Relaxed structures from a DFT study of S substituting for Sc at the Σ5 (210)[001] symmetric tilt grain boundary in L12 Al3Sc

They can include metastable forms and reference structures, such as a clean host or a free molecule. Learned potentials proposed many of the starting structures, and made any amorphous part.

A slab (Al126SSc41), relaxed in r2SCAN with the first 24 atoms held:
168
Lattice="12.2598 0 0 0 9.1379 0 0 0 38.92" pbc="T T F"
Al 0.001 6.84 17.536
Al 4.088 6.84 17.536
Al 8.174 6.84 17.536
Al 2.044 8.568 18.208
Al 6.131 8.568 18.208
Al 10.217 8.568 18.208
Sc 0.001 3.914 18.576
Sc 4.088 3.914 18.576
Sc 8.174 3.914 18.576
Al 2.044 6.105 19.265
Al 6.131 6.105 19.265
Al 10.217 6.105 19.265
Al 2.044 1.536 19.653
Al 6.131 1.536 19.653
Al 10.217 1.536 19.653
Sc 0.001 8.483 20.342
Sc 4.088 8.483 20.342
Sc 8.174 8.483 20.342
Al 2.044 3.999 20.71
Al 6.131 3.999 20.71
Al 10.217 3.999 20.71
Al 0.001 2.271 21.382
Al 4.088 2.271 21.382
Al 8.174 2.271 21.382
Al 2.038 7.72 6.491
Al 6.125 7.72 6.49
Al 10.211 7.72 6.491
Sc 4.082 0.464 7.272
Sc 8.169 0.464 7.272
Sc 12.256 0.464 7.272
Al 2.037 5.133 7.478
Al 6.124 5.133 7.478
Al 10.211 5.133 7.478
Al 4.082 6.811 8.111
Al 8.169 6.811 8.111
Al 12.256 6.811 8.111
Al 2.041 2.31 8.266
Al 6.128 2.31 8.267
Al 10.214 2.31 8.266
Al 2.04 8.658 9.119
Al 6.126 8.658 9.119
Al 10.213 8.658 9.119
Sc 4.083 4.13 9.238
Sc 8.169 4.13 9.238
Sc 12.256 4.13 9.238
Al 4.083 1.379 10.036
Al 8.17 1.379 10.036
Al 12.257 1.379 10.036
Al 2.039 5.966 10.126
Al 6.126 5.966 10.126
Al 10.213 5.966 10.126
Al 2.04 3.199 11.014
Al 6.127 3.199 11.014
Al 10.213 3.199 11.014
Sc 4.083 7.789 11.017
Sc 8.17 7.789 11.017
Sc 12.256 7.789 11.017
Al 2.041 0.477 11.905
Al 6.127 0.477 11.905
Al 10.214 0.477 11.905
Al 4.083 5.046 11.951
Al 8.17 5.046 11.951
Al 12.257 5.046 11.951
Sc 4.084 2.299 12.838
Sc 8.171 2.299 12.838
Sc 12.257 2.3 12.838
Al 2.041 6.866 12.858
Al 6.128 6.866 12.858
Al 10.214 6.866 12.858
Al 2.041 4.129 13.798
Al 6.128 4.129 13.798
Al 10.214 4.129 13.798
Al 4.084 8.695 13.764
Al 8.17 8.695 13.764
Al 12.257 8.695 13.765
Al 2.04 1.37 14.644
Al 6.127 1.37 14.643
Al 10.214 1.37 14.644
Sc 4.085 5.964 14.72
Sc 8.171 5.964 14.72
Sc 12.258 5.964 14.721
Al -0.001 3.231 15.618
Al 4.086 3.232 15.618
Al 8.172 3.232 15.618
Al 2.041 7.781 15.586
Al 6.127 7.781 15.586
Al 10.214 7.781 15.586
Sc 0 0.467 16.506
Sc 4.086 0.467 16.505
Sc 8.173 0.467 16.505
Al 2.043 5.037 16.596
Al 6.129 5.036 16.596
Al 10.215 5.037 16.596
Al 2.044 2.369 17.192
Al 6.13 2.368 17.192
Al 10.217 2.369 17.192
Al 2.043 6.939 21.725
Al 6.13 6.94 21.726
Al 10.217 6.939 21.725
Al 2.042 0.47 22.322
Al 6.13 0.47 22.319
Al 10.216 0.469 22.322
Sc 0 5.036 22.419
Sc 4.088 5.036 22.409
Sc 8.171 5.035 22.41
Al 2.042 3.215 23.334
Al 6.127 3.213 23.336
Al 10.212 3.215 23.334
Al -0.001 7.807 23.293
Al 4.085 7.803 23.296
Al 8.174 7.802 23.297
Sc 4.085 1.399 24.199
Sc 8.171 1.399 24.2
Sc 12.258 1.403 24.204
Al 2.042 5.94 24.271
Al 6.129 5.935 24.273
Al 10.214 5.939 24.27
Al 2.043 8.703 25.114
Al 6.128 8.699 25.112
Al 10.214 8.702 25.114
Al 4.082 4.127 25.156
Al 8.173 4.127 25.157
Al 12.257 4.136 25.172
Al 2.04 2.31 26.067
Al 6.127 2.302 26.068
Al 10.216 2.31 26.067
Sc 4.08 6.867 26.069
Sc 8.177 6.867 26.069
Sc 12.258 6.883 26.059
Al 4.081 0.479 26.958
Al 8.174 0.479 26.958
Al 12.258 0.487 26.957
Al 6.128 5.042 26.999
Al 2.028 5.055 27.028
Al 10.228 5.055 27.03
Sc 4.072 3.227 27.924
Sc 8.181 3.227 27.925
Sc 12.257 3.218 27.938
Al 2.029 7.772 27.894
Al 6.128 7.782 27.883
Al 10.227 7.773 27.893
Al 2.046 1.389 28.761
Al 6.127 1.393 28.789
Al 10.209 1.391 28.76
Al 4.088 5.954 28.859
Al 8.167 5.954 28.859
Al 12.258 5.964 28.933
Sc 4.07 8.696 29.664
Sc 8.186 8.696 29.664
Sc 12.256 8.748 29.659
Al 6.127 4.088 29.761
Al 1.992 4.172 29.832
Al 10.262 4.171 29.83
Al 10.249 6.85 30.628
Al 2.01 6.852 30.629
Al 6.128 6.906 30.605
Al 4.122 2.212 30.794
Al 8.128 2.211 30.797
Al 12.257 2.29 30.855
Al 6.124 0.523 31.418
Al 2.025 0.571 31.385
Al 10.226 0.574 31.386
Sc 4.16 5.052 31.595
Sc 8.089 5.051 31.591
Al 6.123 3.132 32.419
Al 2.126 3.268 32.399
Al 10.124 3.278 32.399
S 12.254 3.18 33.224

A slab (Al126SSc41), relaxed in r2SCAN with the first 24 atoms held:
168
Lattice="12.2598 0 0 0 9.1379 0 0 0 38.92" pbc="T T F"
Al 0.001 6.84 17.536
Al 4.088 6.84 17.536
Al 8.174 6.84 17.536
Al 2.044 8.568 18.208
Al 6.131 8.568 18.208
Al 10.217 8.568 18.208
Sc 0.001 3.914 18.576
Sc 4.088 3.914 18.576
Sc 8.174 3.914 18.576
Al 2.044 6.105 19.265
Al 6.131 6.105 19.265
Al 10.217 6.105 19.265
Al 2.044 1.536 19.653
Al 6.131 1.536 19.653
Al 10.217 1.536 19.653
Sc 0.001 8.483 20.342
Sc 4.088 8.483 20.342
Sc 8.174 8.483 20.342
Al 2.044 3.999 20.71
Al 6.131 3.999 20.71
Al 10.217 3.999 20.71
Al 0.001 2.271 21.382
Al 4.088 2.271 21.382
Al 8.174 2.271 21.382
S 2.039 0.251 5.448
Al 6.136 7.71 6.475
Al 10.198 7.711 6.475
Al 2.039 7.479 6.607
Sc 0.112 0.458 7.192
Sc 3.968 0.459 7.192
Sc 8.169 0.457 7.257
Al 2.037 5.007 7.44
Al 6.124 5.122 7.465
Al 10.21 5.123 7.465
Al 4.116 6.792 8.144
Al 8.168 6.813 8.113
Al 12.223 6.791 8.141
Al 6.119 2.3 8.244
Al 10.223 2.299 8.246
Al 2.041 2.312 8.395
Al 6.116 8.659 9.091
Al 10.224 8.659 9.092
Sc 8.17 4.127 9.227
Al 2.041 8.661 9.167
Sc 4.096 4.121 9.251
Sc 12.243 4.12 9.251
Al 4.103 1.367 10.04
Al 8.17 1.375 10.019
Al 12.238 1.367 10.039
Al 2.04 5.967 10.098
Al 6.136 5.963 10.125
Al 10.203 5.963 10.125
Al 2.041 3.202 11.032
Al 6.134 3.192 11.011
Al 10.207 3.192 11.012
Sc 4.088 7.783 11.024
Sc 8.17 7.789 11.015
Sc 12.251 7.783 11.023
Al 2.041 0.478 11.903
Al 6.127 0.475 11.902
Al 10.215 0.475 11.902
Al 4.088 5.044 11.951
Al 8.17 5.043 11.951
Al 12.252 5.045 11.951
Sc 4.088 2.303 12.846
Sc 8.171 2.293 12.832
Sc 12.253 2.303 12.845
Al 2.041 6.866 12.857
Al 6.133 6.865 12.857
Al 10.209 6.865 12.857
Al 2.041 4.127 13.806
Al 6.132 4.127 13.799
Al 10.211 4.127 13.799
Al 4.085 8.697 13.765
Al 8.17 8.694 13.764
Al 12.256 8.697 13.764
Al 2.04 1.372 14.646
Al 6.129 1.369 14.645
Al 10.212 1.369 14.645
Sc 4.085 5.963 14.715
Sc 8.171 5.966 14.722
Sc 12.258 5.964 14.716
Al 4.087 3.233 15.622
Al 8.173 3.232 15.619
Al 12.257 3.233 15.621
Al 2.041 7.78 15.585
Al 6.127 7.781 15.585
Al 10.214 7.78 15.585
Sc -0.001 0.467 16.503
Sc 4.087 0.468 16.505
Sc 8.173 0.466 16.508
Al 2.042 5.038 16.597
Al 6.129 5.037 16.596
Al 10.216 5.036 16.596
Al 2.043 2.37 17.192
Al 6.13 2.37 17.192
Al 10.217 2.369 17.192
Al 2.046 6.946 21.725
Al 6.13 6.945 21.728
Al 10.214 6.945 21.724
Al 2.045 0.472 22.321
Al 6.129 0.471 22.328
Al 10.213 0.471 22.322
Sc -0.001 5.043 22.409
Sc 4.09 5.043 22.405
Sc 8.17 5.043 22.406
Al 2.046 3.218 23.329
Al 6.127 3.218 23.338
Al 10.209 3.218 23.329
Al -0.001 7.81 23.296
Al 4.086 7.806 23.303
Al 8.172 7.807 23.303
Sc 4.078 1.397 24.209
Sc 8.176 1.397 24.209
Sc 12.258 1.407 24.184
Al 6.127 5.944 24.279
Al 2.046 5.951 24.271
Al 10.208 5.95 24.272
Al 12.257 4.134 25.142
Al 2.03 8.705 25.133
Al 6.127 8.704 25.127
Al 10.226 8.705 25.133
Al 4.087 4.135 25.154
Al 8.167 4.135 25.152
Al 2.036 2.3 26.059
Al 6.126 2.305 26.063
Al 10.218 2.301 26.058
Sc 4.086 6.877 26.087
Sc 8.168 6.877 26.087
Sc 12.257 6.869 26.054
Al 4.07 0.484 26.973
Al 8.181 0.484 26.973
Al 12.255 0.465 27.012
Al 2.037 5.072 27.01
Al 6.127 5.052 27.019
Al 10.217 5.073 27.011
Sc 4.074 3.235 27.903
Sc 8.177 3.236 27.902
Sc 12.256 3.253 27.853
Al 6.127 7.764 27.915
Al 1.966 7.813 27.953
Al 10.288 7.814 27.952
Al 1.989 1.375 28.757
Al 6.126 1.405 28.796
Al 10.262 1.373 28.756
Al 4.069 5.957 28.893
Al 8.185 5.957 28.892
Al 12.256 6.039 28.895
Sc 4.076 8.697 29.684
Sc 8.175 8.697 29.684
Al 2.015 4.099 29.77
Al 6.126 4.088 29.808
Al 10.238 4.099 29.77
Al 1.959 6.923 30.605
Al 10.297 6.922 30.605
Al 12.257 2.238 30.667
Al 6.127 6.857 30.66
Al 4.055 2.21 30.819
Al 8.199 2.21 30.816
Al 1.899 0.468 31.309
Al 10.352 0.467 31.307
Al 6.123 0.568 31.434
Sc 4.019 4.99 31.631
Sc 8.234 4.99 31.627
Sc 12.255 5.012 31.64
Al 1.957 3.079 32.38
Al 10.293 3.078 32.379
Al 6.129 3.161 32.409
